Relaxed structures: P-3m1 HfS2(0001) on C2/c SrSiO3(10-1)

8 cells of HfS2(0001) on 1 of SrSiO3(10-1), with [11-20] along [010]; the film is strained by +4.1% and −1.9% in the plane and −0.4% along its normal. The learned potential PET-MAD placed the film on the substrate, for up to three pairs of terminations. DFT then relaxed up to 6 Å on each side of the interface, with the rest of the substrate held and the rest of the film rigid, and the same atoms of each slab alone.

The interface (32 Hf, 72 O, 64 S, 24 Si and 24 Sr atoms), relaxed in r2SCAN+rVV10:
216
Lattice="7.1194 0 0 0 13.0894 0 0 0 56" pbc="T T F"
O 2.652 4.014 7.457
O 0.899 10.55 7.456
Sr 1.597 2.084 8.447
Sr 1.968 8.631 8.447
Si 3.199 4.836 8.673
Si 0.361 11.38 8.672
O 4.858 4.779 8.896
O 5.822 11.328 8.9
O 2.848 6.376 9.006
O 0.72 12.918 9.001
O 6.605 2.725 9.139
O 4.081 9.27 9.133
Si 5.866 3.917 9.881
Si 4.815 10.461 9.88
Sr 5.453 0.608 10.019
O 2.6 3.989 10.031
Sr 5.224 7.15 10.018
O 0.963 10.532 10.029
O 2.925 1.468 10.63
O 0.639 8.012 10.627
O 6.627 5.027 10.749
O 4.05 11.567 10.75
O 4.903 3.101 10.989
O 5.778 9.644 10.986
Si 3.258 2.953 11.143
Si 0.304 9.496 11.141
Sr 1.66 5.887 11.449
Sr 1.899 12.432 11.449
O 6.477 0.153 12.108
O 4.201 6.697 12.108
O 2.894 3.55 12.572
O 0.666 10.095 12.57
Sr 5.401 4.478 13.158
Sr 5.278 11.023 13.158
Si 6.816 0.875 13.483
Si 3.863 7.42 13.483
O 1.352 0.754 13.668
O 2.208 7.298 13.668
O 0.46 5.364 13.824
O 3.1 11.909 13.824
O 6.443 2.378 13.862
O 4.236 8.922 13.862
Sr 1.78 3.199 14.703
Si 1.192 6.471 14.703
O 4.501 6.471 14.703
Sr 1.78 9.743 14.703
Si 2.368 13.016 14.703
O 6.178 13.016 14.703
O 4.236 4.02 15.543
O 6.443 10.565 15.543
O 3.1 1.034 15.581
O 0.46 7.578 15.581
O 2.208 5.644 15.737
O 1.352 12.189 15.737
Si 3.863 5.522 15.921
Si 6.816 12.067 15.921
Sr 5.278 1.92 16.247
Sr 5.401 8.464 16.247
O 0.657 2.791 16.861
O 2.903 9.335 16.861
O 4.216 6.254 17.295
O 6.463 12.799 17.295
Sr 1.841 0.581 17.909
Sr 1.718 7.125 17.909
Si 0.303 3.523 18.235
Si 3.256 10.068 18.235
O 5.767 3.401 18.419
O 4.912 9.946 18.419
O 4.02 1.466 18.575
O 0.676 5.025 18.613
O 6.659 8.011 18.575
O 2.884 11.57 18.613
O 0.942 2.574 19.454
Si 4.751 2.574 19.454
Sr 5.34 5.846 19.454
O 2.618 9.118 19.454
Si 5.928 9.118 19.454
Sr 5.34 12.391 19.454
O 0.676 0.122 20.294
O 4.02 3.681 20.332
O 2.884 6.667 20.294
O 6.659 10.226 20.332
O 5.767 1.747 20.488
O 4.912 8.291 20.488
Si 0.303 1.625 20.673
Si 3.256 8.169 20.673
Sr 1.846 4.571 20.997
Sr 1.714 11.115 20.997
O 6.365 5.483 21.677
O 4.313 12.027 21.676
O 0.659 2.361 22.041
O 2.901 8.905 22.041
Sr 5.274 3.216 22.682
Sr 5.405 9.761 22.682
O 1.333 6.013 23.128
Si 6.8 6.16 23.053
O 2.226 12.558 23.128
Si 3.878 12.705 23.053
O 3.116 4.098 23.24
O 0.443 10.643 23.239
O 4.197 1.118 23.517
O 6.482 7.663 23.517
Sr 1.719 1.906 24.14
Si 2.409 5.21 24.144
Sr 1.84 8.451 24.14
Si 1.15 11.754 24.144
O 6.207 5.2 24.287
O 4.472 11.745 24.287
O 3.19 6.392 24.845
O 0.37 12.936 24.845
O 6.517 2.718 25.012
O 4.162 9.262 25.012
O 1.435 4.322 25.139
O 2.125 10.867 25.138
Si 6.939 4.205 25.41
Si 3.74 10.75 25.41
Sr 5.486 0.637 25.794
Sr 5.193 7.182 25.794
O 6.585 4.852 26.821
O 4.094 11.398 26.82
S 1.817 3.274 28.128
S 1.745 9.819 28.128
S 3.454 0.487 28.194
S 5.064 3.128 28.196
S 0.108 7.031 28.193
S 5.618 9.673 28.195
S 7.064 0.125 28.285
S 3.618 6.669 28.284
Hf 6.987 4.601 28.848
Hf 3.695 11.146 28.848
Hf 3.482 4.476 29.676
Hf 0.081 11.021 29.676
Hf 1.674 1.25 29.793
Hf 1.888 7.795 29.793
Hf 5.272 1.23 29.857
Hf 5.41 7.775 29.855
S 5.464 5.464 30.846
S 5.218 12.008 30.847
S 1.609 5.546 30.854
S 1.954 12.091 30.855
S 7.039 2.494 30.973
S 3.643 9.039 30.971
S 3.464 2.385 31.187
S 0.098 8.93 31.186
S 0.001 0.23 34.037
S 3.56 0.23 34.037
S 1.78 3.502 34.037
S 5.34 3.502 34.037
S 0.001 6.775 34.037
S 3.56 6.775 34.037
S 1.78 10.047 34.037
S 5.34 10.047 34.037
Hf 1.783 1.339 35.455
Hf 5.343 1.339 35.455
Hf 0.003 4.612 35.455
Hf 3.563 4.612 35.455
Hf 1.783 7.884 35.455
Hf 5.343 7.884 35.455
Hf 0.003 11.157 35.455
Hf 3.563 11.157 35.455
S 0.001 2.453 36.873
S 3.561 2.453 36.873
S 1.781 5.725 36.873
S 5.341 5.725 36.873
S 0.001 8.997 36.873
S 3.561 8.997 36.873
S 1.781 12.27 36.873
S 5.341 12.27 36.873
S 0.001 0.23 39.898
S 3.56 0.23 39.898
S 1.78 3.502 39.898
S 5.34 3.502 39.898
S 0.001 6.775 39.898
S 3.56 6.775 39.898
S 1.78 10.047 39.898
S 5.34 10.047 39.898
Hf 1.783 1.339 41.316
Hf 5.343 1.339 41.316
Hf 0.003 4.612 41.316
Hf 3.563 4.612 41.316
Hf 1.783 7.884 41.316
Hf 5.343 7.884 41.316
Hf 0.003 11.157 41.316
Hf 3.563 11.157 41.316
S 0.001 2.453 42.734
S 3.561 2.453 42.734
S 1.781 5.725 42.734
S 5.341 5.725 42.734
S 0.001 8.997 42.734
S 3.561 8.997 42.734
S 1.781 12.27 42.734
S 5.341 12.27 42.734
S 3.555 0.302 45.744
S 7.115 0.302 45.744
S 1.775 3.574 45.744
S 5.335 3.574 45.744
S 3.555 6.847 45.744
S 7.115 6.847 45.744
S 1.775 10.119 45.744
S 5.335 10.119 45.744
Hf 1.778 1.422 47.161
Hf 5.337 1.422 47.161
Hf 3.558 4.694 47.161
Hf 7.117 4.694 47.161
Hf 1.778 7.967 47.161
Hf 5.337 7.967 47.161
Hf 3.558 11.239 47.161
Hf 7.117 11.239 47.161
S 0 2.537 48.578
S 3.56 2.537 48.578
S 1.78 5.809 48.578
S 5.339 5.809 48.578
S 0 9.082 48.578
S 3.56 9.082 48.578
S 1.78 12.354 48.578
S 5.339 12.354 48.578

The strained slab of P-3m1 HfS2(0001) alone (32 Hf and 64 S atoms), relaxed in r2SCAN+rVV10:
96
Lattice="7.1194 0 0 0 13.0894 0 0 0 33.6" pbc="T T F"
S 3.556 0.156 6.612
S 7.115 0.156 6.613
S 1.776 3.429 6.611
S 5.337 3.428 6.612
S 3.557 6.7 6.612
S 7.116 6.7 6.612
S 1.775 9.973 6.614
S 5.336 9.973 6.613
Hf 1.778 1.276 8.03
Hf 5.338 1.276 8.029
Hf 0 4.547 8.03
Hf 3.559 4.547 8.029
Hf 1.779 7.819 8.029
Hf 5.338 7.82 8.029
Hf 3.558 11.093 8.029
Hf 7.117 11.093 8.032
S 3.556 2.391 9.445
S 7.115 2.391 9.447
S 1.777 5.663 9.445
S 5.336 5.663 9.445
S 3.556 8.936 9.444
S 7.117 8.935 9.446
S 1.776 12.209 9.447
S 5.335 12.209 9.446
S 0 0.256 12.447
S 3.56 0.256 12.447
S 1.78 3.529 12.447
S 5.34 3.529 12.447
S 0 6.801 12.447
S 3.56 6.801 12.447
S 1.78 10.073 12.447
S 5.34 10.073 12.447
Hf 1.783 1.366 13.866
Hf 5.343 1.366 13.866
Hf 0.003 4.638 13.866
Hf 3.563 4.638 13.866
Hf 1.783 7.91 13.866
Hf 5.343 7.91 13.866
Hf 0.003 11.183 13.866
Hf 3.563 11.183 13.866
S 0.001 2.479 15.283
S 3.561 2.479 15.283
S 1.781 5.751 15.283
S 5.341 5.751 15.283
S 0.001 9.023 15.283
S 3.561 9.023 15.283
S 1.781 12.296 15.283
S 5.341 12.296 15.283
S 0 0.256 18.308
S 3.56 0.256 18.308
S 1.78 3.529 18.308
S 5.34 3.529 18.308
S 0 6.801 18.308
S 3.56 6.801 18.308
S 1.78 10.073 18.308
S 5.34 10.073 18.308
Hf 1.783 1.366 19.726
Hf 5.343 1.366 19.726
Hf 0.003 4.638 19.726
Hf 3.563 4.638 19.726
Hf 1.783 7.91 19.726
Hf 5.343 7.91 19.726
Hf 0.003 11.183 19.726
Hf 3.563 11.183 19.726
S 0.001 2.479 21.144
S 3.561 2.479 21.144
S 1.781 5.751 21.144
S 5.341 5.751 21.144
S 0.001 9.023 21.144
S 3.561 9.023 21.144
S 1.781 12.296 21.144
S 5.341 12.296 21.144
S 3.555 0.328 24.154
S 7.115 0.328 24.154
S 1.775 3.6 24.154
S 5.335 3.6 24.154
S 3.555 6.873 24.154
S 7.115 6.873 24.154
S 1.775 10.145 24.154
S 5.335 10.145 24.154
Hf 1.777 1.448 25.571
Hf 5.337 1.448 25.571
Hf 3.557 4.721 25.571
Hf 7.117 4.721 25.571
Hf 1.777 7.993 25.571
Hf 5.337 7.993 25.571
Hf 3.557 11.265 25.571
Hf 7.117 11.265 25.571
S 0 2.563 26.989
S 3.559 2.563 26.989
S 1.78 5.836 26.989
S 5.339 5.836 26.989
S 0 9.108 26.989
S 3.559 9.108 26.989
S 1.78 12.38 26.989
S 5.339 12.38 26.989
